Relaxed structures: Mn2Ga2Si

Films of Mn2Ga2Si were cut with (0001) or (10-10) faces. Each has the bulk's composition, and bare surfaces. Indices refer to the conventional cell of the ordered crystal (P-3m1). The in-plane lattice was held at the bulk's, and all atoms relaxed.

Mn2Ga2Si (P-3m1), spin-polarized, relaxed in r2SCAN+rVV10:
{"group": "P-3m1", "cell": {"a": 4.042, "c": 5.06}, "sites": [["Ga", "2d", "1/3", "2/3", 0.6205], ["Mn", "2d", "1/3", "2/3", 0.1163], ["Si", "1a", 0, 0, 0]]}

The (0001) surface of Mn2Ga2Si (P-3m1), 10.0 Å film, spin-polarized, relaxed in r2SCAN:
10
Lattice="4.0553 0 0 -2.0276 3.512 0 0 0 21.7703" pbc="T T F"
Ga 0 2.341 6.449
Mn 2.028 1.171 7.654
Si 0 0 7.903
Mn 0 2.341 8.999
Ga 2.028 1.171 10.216
Ga 0 2.341 11.554
Mn 2.028 1.171 12.771
Si 0 0 13.867
Mn 0 2.341 14.116
Ga 2.028 1.171 15.321

The (0001) surface of Mn2Ga2Si (P-3m1), 10.0 Å film, spin-polarized, relaxed in PBEsol:
10
Lattice="3.9958 0 0 -1.9979 3.4604 0 0 0 21.7703" pbc="T T F"
Ga 0 2.307 6.474
Mn 1.998 1.153 7.772
Si 0 0 7.944
Mn 0 2.307 8.992
Ga 1.998 1.153 10.239
Ga 0 2.307 11.531
Mn 1.998 1.153 12.778
Si 0 0 13.827
Mn 0 2.307 13.998
Ga 1.998 1.153 15.296

The (0001) surface of Mn2Ga2Si (P-3m1), 10.0 Å film, spin-polarized, relaxed in r2SCAN+rVV10:
10
Lattice="4.0425 0 0 -2.0212 3.5009 0 0 0 21.7703" pbc="T T F"
Ga 0 2.334 6.457
Mn 2.021 1.167 7.664
Si 0 0 7.918
Mn 0 2.334 9.005
Ga 2.021 1.167 10.219
Ga 0 2.334 11.551
Mn 2.021 1.167 12.765
Si 0 0 13.852
Mn 0 2.334 14.106
Ga 2.021 1.167 15.313

The (10-10) surface of Mn2Ga2Si (P-3m1), 10.4 Å film, spin-polarized, relaxed in r2SCAN:
15
Lattice="4.0553 0 0 0 5.0829 0 0 0 22.2309" pbc="T T F"
Mn 0 0.665 6.388
Ga 0 3.214 6.463
Si 2.028 5.048 7.569
Ga 0 1.9 8.794
Mn 0 4.446 8.785
Mn 2.028 0.552 9.941
Ga 2.028 3.127 9.932
Si 0 0 11.115
Ga 2.028 1.955 12.299
Mn 2.028 4.531 12.29
Mn 0 0.637 13.446
Ga 0 3.183 13.437
Si 2.028 0.035 14.662
Ga 0 1.869 15.768
Mn 0 4.417 15.843

The (10-10) surface of Mn2Ga2Si (P-3m1), 10.4 Å film, spin-polarized, relaxed in PBEsol:
15
Lattice="3.9958 0 0 0 4.9793 0 0 0 22.2309" pbc="T T F"
Ga 0 3.094 6.507
Mn 0 0.606 6.556
Si 1.998 4.942 7.641
Ga 0 1.9 8.847
Mn 0 4.414 8.815
Mn 1.998 0.554 9.979
Ga 1.998 3.088 9.96
Si 0 0 11.115
Ga 1.998 1.891 12.271
Mn 1.998 4.425 12.252
Mn 0 0.565 13.416
Ga 0 3.08 13.384
Si 1.998 0.037 14.589
Ga 0 1.886 15.724
Mn 0 4.374 15.675

The (10-10) surface of Mn2Ga2Si (P-3m1), 10.4 Å film, spin-polarized, relaxed in r2SCAN+rVV10:
15
Lattice="4.0425 0 0 0 5.061 0 0 0 22.2309" pbc="T T F"
Mn 0 0.667 6.398
Ga 0 3.203 6.483
Si 2.021 5.024 7.581
Ga 0 1.898 8.805
Mn 0 4.436 8.796
Mn 2.021 0.555 9.944
Ga 2.021 3.119 9.939
Si 0 0 11.115
Ga 2.021 1.942 12.292
Mn 2.021 4.505 12.287
Mn 0 0.625 13.435
Ga 0 3.163 13.426
Si 2.021 0.037 14.65
Ga 0 1.857 15.748
Mn 0 4.394 15.833
